Relaxed structures from a DFT study of these cases:
- a 2-atom Sn cluster on monolayer MoS2
- a single Sn adatom on monolayer MoS2
- a 3-atom Sn cluster on monolayer MoS2
- a 4-atom Sn cluster on monolayer MoS2
- a 5-atom Sn cluster on monolayer MoS2
- a 6-atom Sn cluster on monolayer MoS2

They can include metastable forms and reference structures, such as a clean host or a free molecule. Learned potentials proposed many of the starting structures, and made any amorphous part.

A slab (Mo16S32Sn4), relaxed in r2SCAN+rVV10:
52
Lattice="12.6896 0 0 6.3448 10.9895 0 0 0 21.6" pbc="T T F"
S 1.578 0.918 1.992
S 4.763 0.921 1.989
S 7.93 0.917 2.002
S 11.102 0.916 1.997
S 3.178 3.66 2.013
S 6.343 3.657 1.989
S 9.518 3.662 2.003
S 12.691 3.662 2.008
S 4.753 6.417 1.992
S 7.934 6.411 1.992
S 11.106 6.409 2.007
S 14.278 6.41 2.008
S 6.342 9.159 1.993
S 9.518 9.156 1.992
S 12.691 9.158 2.003
S 15.862 9.159 1.997
Mo 3.166 0.002 3.538
Mo 6.34 5.5 3.538
Mo 7.928 8.244 3.547
Mo 15.868 10.986 3.55
Mo 1.583 2.739 3.561
Mo 4.767 2.742 3.563
Mo 11.103 2.743 3.56
Mo 7.93 2.752 3.558
Mo 3.179 5.502 3.561
Mo 9.515 5.494 3.558
Mo 12.692 5.493 3.565
Mo 11.103 8.245 3.558
Mo 14.279 8.245 3.56
Mo 17.449 8.246 3.55
Mo 12.686 10.988 3.558
Mo 19.031 10.987 3.551
S 1.582 0.905 5.115
S 4.751 0.902 5.09
S 7.932 0.915 5.115
S 11.105 0.909 5.116
S 3.174 3.662 5.122
S 6.352 3.677 5.09
S 9.522 3.667 5.124
S 12.687 3.66 5.12
S 4.766 6.42 5.115
S 7.925 6.416 5.109
S 11.1 6.413 5.114
S 14.278 6.415 5.12
S 6.345 9.158 5.106
S 9.51 9.16 5.109
S 12.689 9.152 5.124
S 15.869 9.16 5.116
Sn 3.297 3.567 8.036
Sn 4.692 1.059 8.083
Sn 6.164 3.673 8.084
Sn 7.541 1.177 8.218

A slab (Mo16S32Sn4), relaxed in r2SCAN+rVV10:
52
Lattice="12.6896 0 0 6.3448 10.9895 0 0 0 21.6" pbc="T T F"
S 1.59 0.917 2
S 4.76 0.913 2.001
S 7.927 0.916 1.991
S 11.107 0.917 1.99
S 3.173 3.67 1.999
S 6.346 3.667 1.995
S 9.517 3.668 1.995
S 12.688 3.664 1.993
S 4.752 6.406 2.009
S 7.927 6.411 2.006
S 11.099 6.412 2.003
S 14.281 6.406 2.005
S 6.351 9.159 1.999
S 9.519 9.157 2.008
S 12.69 9.154 2.003
S 15.863 9.159 1.987
Mo 9.516 0.005 3.54
Mo 4.763 2.746 3.549
Mo 7.933 2.746 3.546
Mo 11.101 2.746 3.547
Mo 17.443 8.249 3.545
Mo 3.173 0.002 3.559
Mo 12.688 0.003 3.553
Mo 14.272 2.75 3.553
Mo 3.171 5.492 3.569
Mo 6.341 5.49 3.561
Mo 9.512 5.493 3.559
Mo 12.683 5.49 3.55
Mo 7.929 8.241 3.56
Mo 11.105 8.24 3.562
Mo 14.284 8.243 3.553
Mo 12.694 10.988 3.555
S 1.584 0.919 5.113
S 4.764 0.915 5.112
S 7.937 0.917 5.106
S 11.101 0.917 5.104
S 3.172 3.657 5.109
S 6.351 3.659 5.109
S 9.517 3.658 5.107
S 12.683 3.663 5.11
S 4.754 6.415 5.136
S 7.926 6.409 5.119
S 11.1 6.407 5.115
S 14.273 6.408 5.132
S 6.342 9.163 5.109
S 9.518 9.159 5.115
S 12.7 9.155 5.116
S 15.87 9.165 5.1
Sn 15.142 7.436 7.759
Sn 4.919 5.253 7.895
Sn 14.847 4.15 7.981
Sn 15.765 6.052 10.094

A slab (Mo16S32Sn4), relaxed in r2SCAN+rVV10:
52
Lattice="12.6896 0 0 6.3448 10.9895 0 0 0 21.6" pbc="T T F"
S 1.58 0.919 2.006
S 4.756 0.918 1.991
S 7.928 0.92 1.992
S 11.107 0.929 2.021
S 3.168 3.657 2.001
S 6.351 3.661 2.003
S 9.532 3.655 2.017
S 12.679 3.654 2.015
S 4.764 6.409 1.999
S 7.936 6.407 2.003
S 11.098 6.411 1.991
S 14.276 6.408 1.982
S 6.348 9.165 2.003
S 9.513 9.16 1.991
S 12.685 9.161 1.983
S 15.866 9.158 1.984
Mo 12.69 5.507 3.542
Mo 15.86 5.495 3.549
Mo 11.102 8.247 3.542
Mo 14.274 8.243 3.534
Mo 9.52 10.988 3.546
Mo 12.686 10.988 3.544
Mo 15.85 10.982 3.545
Mo 1.588 2.748 3.566
Mo 4.76 2.744 3.554
Mo 7.933 2.742 3.56
Mo 11.102 2.751 3.596
Mo 6.348 5.493 3.558
Mo 9.522 5.496 3.56
Mo 7.935 8.243 3.555
Mo 17.448 8.243 3.551
Mo 6.348 10.986 3.569
S 1.597 0.91 5.122
S 4.761 0.91 5.107
S 7.923 0.904 5.114
S 11.085 0.883 5.121
S 3.181 3.668 5.117
S 6.342 3.661 5.115
S 9.503 3.672 5.132
S 12.711 3.699 5.116
S 4.756 6.411 5.107
S 7.931 6.414 5.116
S 11.108 6.424 5.112
S 14.277 6.422 5.1
S 6.346 9.147 5.12
S 15.852 9.15 5.101
S 9.524 9.16 5.107
S 12.689 9.158 5.098
Sn 10.403 0.415 7.903
Sn 12.605 4.641 8.005
Sn 12.816 1.845 8.309
Sn 10.161 3.227 8.375

A slab (Mo16S32Sn4), relaxed in r2SCAN+rVV10:
52
Lattice="12.6896 0 0 6.3448 10.9895 0 0 0 21.6" pbc="T T F"
S 1.585 0.92 2.004
S 4.757 0.915 1.991
S 7.933 0.917 1.989
S 11.106 0.917 1.994
S 3.171 3.675 2.019
S 6.348 3.664 1.993
S 9.519 3.664 1.993
S 12.693 3.661 2.001
S 4.747 6.406 2.01
S 7.927 6.41 2.001
S 11.104 6.407 1.997
S 14.286 6.406 2.003
S 6.342 9.156 2.003
S 9.513 9.157 2.001
S 12.69 9.156 1.99
S 15.865 9.158 1.994
Mo 6.347 0.001 3.544
Mo 9.518 0.004 3.546
Mo 4.77 2.741 3.548
Mo 7.934 2.746 3.547
Mo 11.101 2.746 3.549
Mo 14.275 8.248 3.547
Mo 3.173 0.002 3.555
Mo 12.687 0.001 3.557
Mo 14.271 2.745 3.565
Mo 6.343 5.49 3.555
Mo 9.516 5.492 3.553
Mo 12.689 5.493 3.553
Mo 15.861 5.503 3.585
Mo 7.928 8.241 3.559
Mo 11.105 8.242 3.552
Mo 17.445 8.244 3.559
S 1.584 0.909 5.12
S 4.766 0.911 5.107
S 7.933 0.916 5.104
S 11.098 0.918 5.11
S 3.187 3.643 5.118
S 6.352 3.655 5.115
S 9.516 3.659 5.107
S 12.68 3.661 5.118
S 4.771 6.42 5.121
S 7.933 6.407 5.115
S 11.1 6.412 5.112
S 14.254 6.43 5.107
S 6.345 9.161 5.117
S 9.52 9.157 5.11
S 12.688 9.164 5.107
S 15.859 9.168 5.113
Sn 3.839 3.284 7.887
Sn 14.235 4.919 8.329
Sn 4.3 6.089 8.304
Sn 14.661 7.699 8.3

A slab (Mo16S32Sn4), relaxed in PBEsol:
52
Lattice="12.5632 0 0 6.2816 10.8801 0 0 0 21.3849" pbc="T T F"
S 1.568 0.905 1.955
S 4.712 0.907 1.952
S 7.854 0.908 1.956
S 10.991 0.912 1.968
S 3.147 3.627 1.951
S 6.284 3.628 1.956
S 9.427 3.629 1.968
S 12.555 3.63 1.959
S 4.712 6.348 1.965
S 7.856 6.343 1.968
S 10.992 6.338 1.959
S 14.128 6.343 1.974
S 6.279 9.065 1.969
S 9.419 9.065 1.955
S 12.566 9.071 1.951
S 15.705 9.067 1.964
Mo 3.143 0.001 3.512
Mo 6.282 0.003 3.511
Mo 9.419 0.002 3.522
Mo 12.563 0.003 3.523
Mo 1.575 2.722 3.506
Mo 4.714 2.719 3.511
Mo 7.849 2.719 3.513
Mo 10.992 2.721 3.531
Mo 3.149 5.431 3.521
Mo 6.282 5.436 3.522
Mo 9.423 5.439 3.531
Mo 12.553 5.434 3.529
Mo 7.855 8.158 3.523
Mo 10.997 8.163 3.506
Mo 14.13 8.171 3.52
Mo 17.272 8.158 3.528
S 1.578 0.909 5.076
S 4.713 0.908 5.07
S 7.844 0.909 5.078
S 10.991 0.899 5.09
S 3.147 3.617 5.08
S 6.28 3.619 5.078
S 9.414 3.622 5.095
S 12.574 3.615 5.072
S 4.714 6.343 5.086
S 7.845 6.349 5.09
S 14.135 6.348 5.072
S 10.988 6.362 5.071
S 6.285 9.069 5.081
S 9.428 9.072 5.076
S 12.558 9.076 5.08
S 15.702 9.071 5.086
Sn 14.315 6.46 7.79
Sn 12.944 3.933 8.039
Sn 11.439 6.526 8.035
Sn 10.173 4.059 8.561

A slab (Mo16S32Sn4), relaxed in rev-vdW-DF2:
52
Lattice="12.6803 0 0 6.3402 10.9815 0 0 0 21.5842" pbc="T T F"
S 1.583 0.913 1.981
S 4.756 0.916 1.978
S 7.926 0.915 1.98
S 11.095 0.918 1.989
S 3.176 3.661 1.977
S 6.34 3.661 1.98
S 9.512 3.662 1.987
S 12.676 3.664 1.979
S 4.755 6.407 1.989
S 7.928 6.405 1.989
S 11.097 6.401 1.979
S 14.26 6.403 1.997
S 6.338 9.15 1.993
S 9.508 9.151 1.981
S 12.683 9.156 1.977
S 15.851 9.151 1.989
Mo 3.173 0.001 3.547
Mo 6.34 0.003 3.546
Mo 1.591 2.747 3.54
Mo 4.758 2.744 3.546
Mo 7.92 2.742 3.545
Mo 11.1 8.24 3.54
Mo 9.507 0.003 3.554
Mo 12.68 0.003 3.557
Mo 11.097 2.745 3.558
Mo 3.176 5.482 3.555
Mo 6.341 5.487 3.554
Mo 9.511 5.492 3.558
Mo 12.671 5.485 3.561
Mo 7.928 8.235 3.557
Mo 14.261 8.246 3.555
Mo 17.433 8.235 3.562
S 1.592 0.917 5.121
S 4.757 0.916 5.116
S 7.919 0.917 5.122
S 11.093 0.909 5.133
S 12.687 3.649 5.108
S 3.176 3.652 5.124
S 6.339 3.654 5.122
S 9.504 3.657 5.126
S 4.759 6.401 5.128
S 7.919 6.407 5.133
S 11.089 6.418 5.108
S 14.265 6.406 5.119
S 6.343 9.153 5.125
S 9.515 9.156 5.121
S 12.676 9.161 5.124
S 15.848 9.157 5.128
Sn 14.327 6.446 7.982
Sn 12.937 3.889 8.142
Sn 11.417 6.518 8.141
Sn 10.084 3.993 8.442

A slab (Mo16S32Sn5), relaxed in r2SCAN+rVV10:
53
Lattice="12.6896 0 0 6.3448 10.9895 0 0 0 21.6" pbc="T T F"
S 1.593 0.924 2
S 4.757 0.916 2.017
S 7.926 0.91 2.009
S 11.1 0.915 1.998
S 3.169 3.656 1.997
S 6.34 3.66 2.009
S 9.525 3.654 1.988
S 12.695 3.663 2.003
S 4.75 6.414 1.989
S 7.943 6.41 1.956
S 11.116 6.413 1.991
S 14.272 6.412 2.001
S 6.343 9.163 1.993
S 9.52 9.162 2.013
S 12.691 9.161 2.015
S 15.854 9.161 2.003
Mo 12.695 0.014 3.546
Mo 3.166 5.483 3.547
Mo 6.359 5.513 3.532
Mo 9.52 5.492 3.528
Mo 7.926 8.221 3.541
Mo 17.437 8.248 3.549
Mo 3.162 0.01 3.569
Mo 6.342 0.002 3.574
Mo 9.516 0 3.562
Mo 1.588 2.749 3.562
Mo 4.742 2.75 3.566
Mo 7.942 2.742 3.552
Mo 11.108 2.746 3.551
Mo 12.69 5.492 3.557
Mo 11.109 8.233 3.561
Mo 14.276 8.24 3.567
S 1.578 0.92 5.128
S 4.753 0.921 5.131
S 7.935 0.922 5.122
S 11.108 0.918 5.117
S 3.168 3.668 5.129
S 6.35 3.684 5.117
S 9.522 3.663 5.111
S 12.687 3.662 5.114
S 4.764 6.404 5.085
S 7.94 6.402 5.064
S 11.099 6.402 5.116
S 14.28 6.402 5.118
S 9.504 9.146 5.125
S 6.348 9.161 5.086
S 12.689 9.154 5.125
S 15.862 9.161 5.124
Sn 6.325 3.956 7.81
Sn 4.67 6.488 7.85
Sn 9.226 8.875 7.881
Sn 6.238 9.118 7.871
Sn 7.694 6.472 8.192

A slab (Mo16S32Sn5), relaxed in r2SCAN+rVV10:
53
Lattice="12.6896 0 0 6.3448 10.9895 0 0 0 21.6" pbc="T T F"
S 1.587 0.928 1.998
S 4.764 0.922 1.995
S 7.936 0.918 2.012
S 11.095 0.923 2.003
S 9.52 3.65 1.999
S 3.167 3.666 2.008
S 6.342 3.659 2.003
S 12.693 3.665 2.011
S 4.751 6.406 1.999
S 7.924 6.414 1.991
S 11.115 6.405 1.995
S 14.277 6.405 2.006
S 6.345 9.153 1.993
S 9.52 9.161 1.969
S 12.699 9.161 1.993
S 15.858 9.158 2.004
Mo 12.681 0.003 3.544
Mo 6.337 5.488 3.549
Mo 9.514 5.483 3.538
Mo 17.44 8.238 3.55
Mo 7.946 8.251 3.548
Mo 11.099 8.252 3.532
Mo 9.522 10.98 3.536
Mo 6.344 0 3.557
Mo 4.754 2.748 3.561
Mo 7.929 2.754 3.564
Mo 11.109 2.751 3.567
Mo 14.276 2.754 3.564
Mo 12.698 5.492 3.563
Mo 15.86 5.494 3.564
Mo 14.274 8.237 3.561
Mo 15.866 10.985 3.565
S 1.579 0.897 5.117
S 4.754 0.913 5.113
S 7.93 0.916 5.113
S 11.11 0.917 5.122
S 3.172 3.662 5.124
S 6.339 3.665 5.124
S 9.522 3.671 5.122
S 12.691 3.666 5.138
S 4.759 6.41 5.115
S 7.943 6.405 5.09
S 11.083 6.414 5.111
S 14.274 6.411 5.125
S 6.346 9.169 5.094
S 9.536 9.166 5.075
S 12.685 9.155 5.112
S 15.861 9.152 5.124
Sn 1.741 0.542 7.84
Sn 10.894 6.556 7.804
Sn 7.887 6.411 7.906
Sn 6.405 9.052 7.937
Sn 9.379 8.986 8.373

A slab (Mo16S32Sn5), relaxed in r2SCAN+rVV10:
53
Lattice="12.6896 0 0 6.3448 10.9895 0 0 0 21.6" pbc="T T F"
S 1.579 0.925 2.001
S 4.76 0.918 1.998
S 7.936 0.911 2.01
S 11.107 0.917 2.019
S 3.167 3.66 2.003
S 6.34 3.651 1.987
S 9.521 3.658 2.01
S 12.694 3.652 2
S 4.746 6.412 1.988
S 7.921 6.406 1.952
S 11.112 6.412 1.988
S 14.279 6.411 1.997
S 6.342 9.164 2.011
S 9.522 9.165 1.989
S 12.699 9.164 1.999
S 15.861 9.164 2.01
Mo 3.165 0.011 3.547
Mo 6.343 5.494 3.524
Mo 9.502 5.513 3.532
Mo 12.697 5.483 3.547
Mo 7.939 8.221 3.535
Mo 11.114 8.249 3.545
Mo 0.01 0.011 3.571
Mo 6.343 0 3.563
Mo 9.52 0.002 3.576
Mo 1.586 2.748 3.565
Mo 4.756 2.747 3.555
Mo 7.919 2.744 3.557
Mo 11.118 2.75 3.571
Mo 3.171 5.493 3.554
Mo 14.275 8.241 3.563
Mo 17.44 8.233 3.557
S 1.595 0.919 5.132
S 4.752 0.917 5.118
S 7.925 0.919 5.125
S 11.11 0.92 5.134
S 3.176 3.666 5.115
S 6.34 3.67 5.114
S 9.512 3.686 5.122
S 12.696 3.669 5.132
S 4.762 6.403 5.114
S 7.921 6.404 5.062
S 11.098 6.406 5.088
S 14.274 6.404 5.117
S 6.36 9.142 5.124
S 9.511 9.156 5.09
S 12.69 9.158 5.122
S 15.862 9.151 5.125
Sn 9.538 3.99 7.823
Sn 11.194 6.509 7.84
Sn 6.644 8.931 7.846
Sn 9.641 9.149 7.867
Sn 8.176 6.515 8.221

A slab (Mo16S32Sn5), relaxed in r2SCAN+rVV10:
53
Lattice="12.6896 0 0 6.3448 10.9895 0 0 0 21.6" pbc="T T F"
S 1.579 0.917 1.991
S 4.767 0.91 1.952
S 7.943 0.917 1.988
S 11.1 0.916 1.999
S 3.167 3.668 1.991
S 6.348 3.668 2.011
S 9.52 3.668 2.01
S 12.681 3.668 2.003
S 4.764 6.421 1.997
S 7.93 6.412 2.014
S 11.101 6.406 2.01
S 14.274 6.413 1.999
S 6.339 9.148 1.998
S 12.695 9.147 1.987
S 9.514 9.154 2.012
S 15.865 9.156 2.002
Mo 3.189 0.018 3.537
Mo 6.345 -0.001 3.526
Mo 4.753 2.723 3.535
Mo 3.181 5.508 3.546
Mo 6.338 10.977 3.546
Mo 7.941 2.739 3.557
Mo 11.105 2.746 3.565
Mo 14.266 2.752 3.55
Mo 6.335 5.508 3.566
Mo 9.514 5.497 3.573
Mo 12.692 5.495 3.565
Mo 4.758 8.242 3.564
Mo 7.915 8.244 3.566
Mo 11.116 8.239 3.556
Mo 14.278 8.243 3.555
Mo 15.862 10.987 3.555
S 1.59 0.911 5.091
S 4.768 0.911 5.063
S 7.928 0.91 5.115
S 11.105 0.908 5.118
S 3.179 3.662 5.09
S 6.33 3.65 5.122
S 9.517 3.658 5.124
S 12.689 3.664 5.125
S 4.752 6.414 5.129
S 7.924 6.415 5.131
S 11.108 6.414 5.124
S 14.284 6.413 5.118
S 6.338 9.162 5.129
S 9.523 9.176 5.123
S 12.693 9.164 5.116
S 15.859 9.16 5.115
Sn 6.105 3.471 7.819
Sn 9.62 9.464 7.816
Sn 1.585 0.973 7.892
Sn 3.092 3.639 7.862
Sn 4.613 1.015 8.144

A slab (Mo16S32Sn5), relaxed in r2SCAN+rVV10:
53
Lattice="12.6896 0 0 6.3448 10.9895 0 0 0 21.6" pbc="T T F"
S 1.583 0.913 2.001
S 4.759 0.915 2.001
S 7.933 0.914 2.004
S 11.102 0.915 2.005
S 3.169 3.661 1.994
S 6.348 3.656 1.993
S 9.518 3.659 2.001
S 12.686 3.662 2.001
S 4.755 6.417 1.993
S 7.939 6.415 1.985
S 11.106 6.411 1.999
S 14.275 6.412 2.001
S 6.342 9.16 2.001
S 9.519 9.16 1.999
S 12.693 9.16 2.006
S 15.862 9.16 2.004
Mo 6.351 5.499 3.533
Mo -0.002 -0.001 3.56
Mo 3.171 0 3.556
Mo 6.346 0.003 3.562
Mo 9.518 0 3.56
Mo 4.753 2.747 3.552
Mo 7.934 2.744 3.559
Mo 11.102 2.747 3.56
Mo 14.273 2.746 3.553
Mo 3.169 5.49 3.552
Mo 9.518 5.494 3.551
Mo 12.689 5.494 3.556
Mo 7.93 8.244 3.551
Mo 11.104 8.242 3.557
Mo 14.279 8.242 3.561
Mo 17.447 8.247 3.559
S 1.586 0.916 5.114
S 4.756 0.918 5.115
S 7.932 0.918 5.121
S 11.104 0.916 5.118
S 3.166 3.66 5.112
S 6.34 3.674 5.095
S 9.517 3.667 5.118
S 12.69 3.663 5.114
S 4.766 6.401 5.095
S 7.932 6.411 5.099
S 11.102 6.41 5.11
S 14.276 6.407 5.115
S 6.348 9.156 5.118
S 9.516 9.157 5.111
S 12.689 9.158 5.116
S 15.864 9.157 5.121
Sn 6.482 3.261 7.914
Sn 4.512 6.736 7.92
Sn 4.028 4.164 9.035
Sn 7.014 5.856 8.953
Sn 5.565 5.028 11.251

A slab (Mo16S32Sn5), relaxed in r2SCAN+rVV10:
53
Lattice="12.6896 0 0 6.3448 10.9895 0 0 0 21.6" pbc="T T F"
S 1.586 0.917 1.999
S 4.761 0.916 1.999
S 7.931 0.916 2.001
S 11.102 0.916 1.999
S 3.174 3.664 1.998
S 6.344 3.663 2.002
S 9.518 3.663 2.003
S 12.689 3.664 1.998
S 4.758 6.411 2
S 7.931 6.41 1.999
S 11.104 6.411 2
S 14.276 6.412 1.999
S 6.342 9.158 1.995
S 9.52 9.158 1.995
S 12.69 9.158 2.001
S 15.862 9.157 2.001
Mo 6.345 0 3.556
Mo 9.516 -0.001 3.556
Mo 4.756 2.746 3.556
Mo 7.931 2.747 3.558
Mo 11.105 2.746 3.557
Mo 14.275 2.753 3.552
Mo 6.343 5.495 3.556
Mo 9.518 5.495 3.556
Mo 12.69 5.495 3.554
Mo 15.861 5.495 3.554
Mo 4.758 8.241 3.555
Mo 7.931 8.243 3.551
Mo 11.103 8.241 3.556
Mo 14.276 8.242 3.556
Mo 9.521 10.987 3.552
Mo 19.03 10.988 3.552
S 1.586 0.916 5.104
S 4.76 0.914 5.114
S 7.931 0.915 5.114
S 11.103 0.914 5.114
S 3.17 3.664 5.112
S 6.344 3.664 5.112
S 9.518 3.664 5.113
S 12.692 3.664 5.113
S 4.757 6.409 5.113
S 7.931 6.414 5.111
S 11.105 6.409 5.113
S 14.276 6.411 5.112
S 6.348 9.157 5.11
S 9.514 9.157 5.11
S 12.69 9.158 5.113
S 15.861 9.158 5.113
Sn 1.58 1.796 7.921
Sn 7.944 9.025 8.072
Sn 18.863 10.943 9.142
Sn 9.7 10.959 9.133
Sn 1.597 0.06 11.337

A slab (Mo16S32Sn5), relaxed in PBEsol:
53
Lattice="12.5632 0 0 6.2816 10.8801 0 0 0 21.3849" pbc="T T F"
S 4.72 0.901 1.918
S 1.565 0.908 1.953
S 7.863 0.907 1.951
S 10.989 0.908 1.961
S 3.136 3.63 1.954
S 6.283 3.63 1.972
S 9.425 3.631 1.971
S 12.556 3.631 1.965
S 7.851 6.348 1.972
S 10.991 6.342 1.97
S 14.13 6.35 1.96
S 4.716 6.358 1.956
S 6.275 9.057 1.957
S 9.42 9.065 1.973
S 12.568 9.057 1.95
S 15.706 9.065 1.965
Mo 3.157 0.018 3.505
Mo 6.281 -0.001 3.494
Mo 4.705 2.696 3.503
Mo 7.861 2.712 3.521
Mo 10.994 2.719 3.529
Mo 14.124 2.724 3.517
Mo 9.419 5.442 3.535
Mo 12.565 5.439 3.529
Mo 3.15 5.452 3.509
Mo 6.271 5.453 3.527
Mo 4.711 8.16 3.526
Mo 7.836 8.162 3.528
Mo 11.004 8.156 3.521
Mo 14.135 8.161 3.52
Mo 6.276 10.867 3.51
Mo 15.704 10.878 3.521
S 4.721 0.902 5.04
S 1.573 0.899 5.06
S 7.849 0.902 5.085
S 10.996 0.898 5.085
S 3.15 3.628 5.058
S 6.269 3.618 5.087
S 9.421 3.622 5.091
S 12.562 3.627 5.094
S 4.705 6.349 5.096
S 14.143 6.348 5.085
S 7.844 6.351 5.095
S 10.996 6.351 5.09
S 6.276 9.071 5.096
S 9.426 9.082 5.088
S 12.565 9.072 5.086
S 15.701 9.068 5.082
Sn 1.544 0.967 7.829
Sn 6.047 3.462 7.757
Sn 3.041 3.624 7.799
Sn 9.514 9.356 7.755
Sn 4.563 1.01 8.073

A slab (Mo16S32Sn5), relaxed in rev-vdW-DF2:
53
Lattice="12.6803 0 0 6.3402 10.9815 0 0 0 21.5842" pbc="T T F"
S 4.765 0.908 1.941
S 1.577 0.916 1.976
S 7.936 0.914 1.975
S 11.091 0.915 1.986
S 3.164 3.667 1.976
S 6.343 3.666 1.993
S 9.514 3.666 1.994
S 12.674 3.664 1.988
S 4.76 6.415 1.981
S 7.926 6.406 1.997
S 11.092 6.399 1.994
S 14.264 6.41 1.985
S 6.335 9.143 1.981
S 9.507 9.148 1.995
S 12.687 9.143 1.974
S 15.852 9.151 1.989
Mo 3.185 0.018 3.535
Mo 6.339 0 3.528
Mo 4.749 2.723 3.532
Mo 14.256 2.749 3.548
Mo 3.178 5.504 3.545
Mo 6.334 10.968 3.545
Mo 7.936 2.738 3.552
Mo 11.097 2.744 3.561
Mo 6.33 5.504 3.561
Mo 9.508 5.492 3.57
Mo 12.682 5.49 3.561
Mo 4.755 8.236 3.558
Mo 7.909 8.238 3.561
Mo 11.108 8.231 3.551
Mo 14.267 8.237 3.555
Mo 15.85 10.979 3.555
S 1.589 0.908 5.101
S 4.761 0.913 5.081
S 7.922 0.912 5.127
S 11.097 0.908 5.129
S 3.18 3.659 5.098
S 6.327 3.65 5.125
S 9.509 3.654 5.134
S 12.679 3.662 5.134
S 4.75 6.41 5.139
S 7.917 6.411 5.139
S 11.101 6.41 5.133
S 14.272 6.408 5.128
S 6.334 9.153 5.139
S 9.514 9.166 5.126
S 12.681 9.155 5.128
S 15.849 9.152 5.126
Sn 9.597 9.425 7.848
Sn 1.542 0.974 7.931
Sn 6.122 3.498 7.85
Sn 3.066 3.673 7.903
Sn 4.608 1.015 8.195

A slab (Mo16S32Sn5), relaxed in PBEsol:
53
Lattice="12.5632 0 0 6.2816 10.8801 0 0 0 21.3849" pbc="T T F"
S 7.86 6.352 1.947
S 1.567 0.903 1.961
S 4.713 0.906 1.964
S 7.851 0.906 1.965
S 10.992 0.907 1.964
S 3.139 3.626 1.957
S 6.284 3.619 1.955
S 9.423 3.622 1.961
S 12.558 3.626 1.961
S 10.996 6.349 1.961
S 14.134 6.348 1.965
S 4.706 6.353 1.955
S 6.277 9.069 1.961
S 9.426 9.069 1.961
S 12.567 9.069 1.97
S 15.703 9.066 1.966
Mo 3.14 0 3.52
Mo 6.282 0.004 3.528
Mo 9.423 0 3.522
Mo 12.561 0 3.522
Mo 4.706 2.721 3.519
Mo 7.855 2.717 3.523
Mo 10.991 2.719 3.522
Mo 14.131 2.719 3.515
Mo 3.139 5.435 3.519
Mo 6.289 5.444 3.497
Mo 9.423 5.439 3.514
Mo 12.563 5.44 3.521
Mo 7.851 8.161 3.514
Mo 10.993 8.16 3.523
Mo 14.137 8.159 3.528
Mo 17.274 8.164 3.523
S 1.569 0.907 5.078
S 4.708 0.91 5.086
S 7.853 0.91 5.09
S 10.992 0.906 5.083
S 3.133 3.622 5.082
S 6.279 3.64 5.063
S 9.422 3.63 5.083
S 12.563 3.626 5.078
S 4.722 6.337 5.063
S 7.853 6.347 5.07
S 10.99 6.344 5.079
S 14.135 6.342 5.086
S 6.285 9.065 5.083
S 9.419 9.066 5.078
S 12.562 9.066 5.084
S 15.707 9.066 5.09
Sn 6.439 3.237 7.851
Sn 4.489 6.68 7.856
Sn 6.968 5.809 8.926
Sn 3.985 4.119 8.972
Sn 5.501 4.974 11.198

A slab (Mo16S32Sn5), relaxed in rev-vdW-DF2:
53
Lattice="12.6803 0 0 6.3402 10.9815 0 0 0 21.5842" pbc="T T F"
S 1.584 0.913 1.986
S 4.756 0.913 1.987
S 7.926 0.913 1.988
S 11.094 0.914 1.987
S 3.167 3.659 1.979
S 6.343 3.655 1.978
S 9.511 3.658 1.984
S 12.678 3.66 1.986
S 4.752 6.411 1.978
S 7.933 6.41 1.972
S 11.098 6.407 1.986
S 14.264 6.407 1.987
S 6.338 9.153 1.984
S 9.513 9.153 1.986
S 12.683 9.153 1.993
S 15.848 9.153 1.987
Mo 4.749 2.745 3.549
Mo 3.167 5.486 3.549
Mo 6.348 5.495 3.532
Mo 9.511 5.489 3.549
Mo 7.924 8.237 3.549
Mo 3.169 0 3.554
Mo 6.341 0.003 3.56
Mo 9.511 0 3.556
Mo 12.679 0 3.554
Mo 7.929 2.742 3.553
Mo 11.094 2.744 3.554
Mo 14.263 2.744 3.55
Mo 12.68 5.49 3.554
Mo 11.095 8.236 3.557
Mo 14.269 8.235 3.56
Mo 17.434 8.241 3.553
S 1.583 0.914 5.122
S 4.752 0.919 5.127
S 7.927 0.918 5.13
S 11.097 0.916 5.125
S 3.164 3.657 5.123
S 6.337 3.67 5.103
S 9.511 3.662 5.126
S 12.679 3.659 5.122
S 4.762 6.399 5.104
S 7.927 6.407 5.113
S 11.094 6.404 5.123
S 14.267 6.402 5.127
S 6.342 9.151 5.126
S 9.508 9.151 5.123
S 12.681 9.151 5.127
S 15.854 9.151 5.13
Sn 6.514 3.252 7.939
Sn 4.504 6.779 7.936
Sn 4.019 4.167 9.032
Sn 7.029 5.881 8.99
Sn 5.529 5.03 11.296

A slab (Mo16S32Sn6), relaxed in r2SCAN+rVV10:
54
Lattice="12.6896 0 0 6.3448 10.9895 0 0 0 21.6" pbc="T T F"
S 1.588 0.92 1.995
S 4.759 0.914 2.002
S 7.926 0.913 1.995
S 11.104 0.921 1.995
S 3.172 3.667 1.997
S 6.345 3.657 1.989
S 9.521 3.668 2
S 12.685 3.665 1.996
S 4.747 6.412 1.991
S 7.942 6.415 1.995
S 11.101 6.415 2.007
S 14.278 6.414 2.003
S 9.518 9.149 2.014
S 6.346 9.155 2.005
S 12.685 9.156 2.008
S 15.861 9.155 1.995
Mo 9.517 0.004 3.543
Mo 12.691 0.009 3.549
Mo 7.934 2.745 3.546
Mo 14.272 2.753 3.549
Mo 6.348 5.497 3.531
Mo 3.17 0.004 3.553
Mo 4.757 2.748 3.554
Mo 11.104 2.75 3.557
Mo 3.17 5.491 3.56
Mo 9.518 5.495 3.562
Mo 12.687 5.492 3.552
Mo 4.756 8.238 3.552
Mo 7.928 8.232 3.565
Mo 11.109 8.235 3.572
Mo 14.274 8.243 3.56
Mo 12.688 10.988 3.561
S 1.584 0.924 5.107
S 4.757 0.919 5.114
S 7.934 0.918 5.109
S 11.099 0.916 5.109
S 3.171 3.659 5.112
S 6.349 3.668 5.098
S 9.512 3.656 5.112
S 12.69 3.666 5.113
S 4.77 6.4 5.098
S 7.928 6.399 5.126
S 11.106 6.401 5.125
S 14.279 6.414 5.116
S 6.35 9.174 5.118
S 9.513 9.15 5.119
S 12.697 9.161 5.126
S 15.859 9.163 5.107
Sn 4.618 5.713 7.796
Sn 6.885 9.871 7.792
Sn 9.343 8.294 8.014
Sn 14.888 7.299 8.14
Sn 7.005 6.992 8.885
Sn 17.253 8.56 8.968
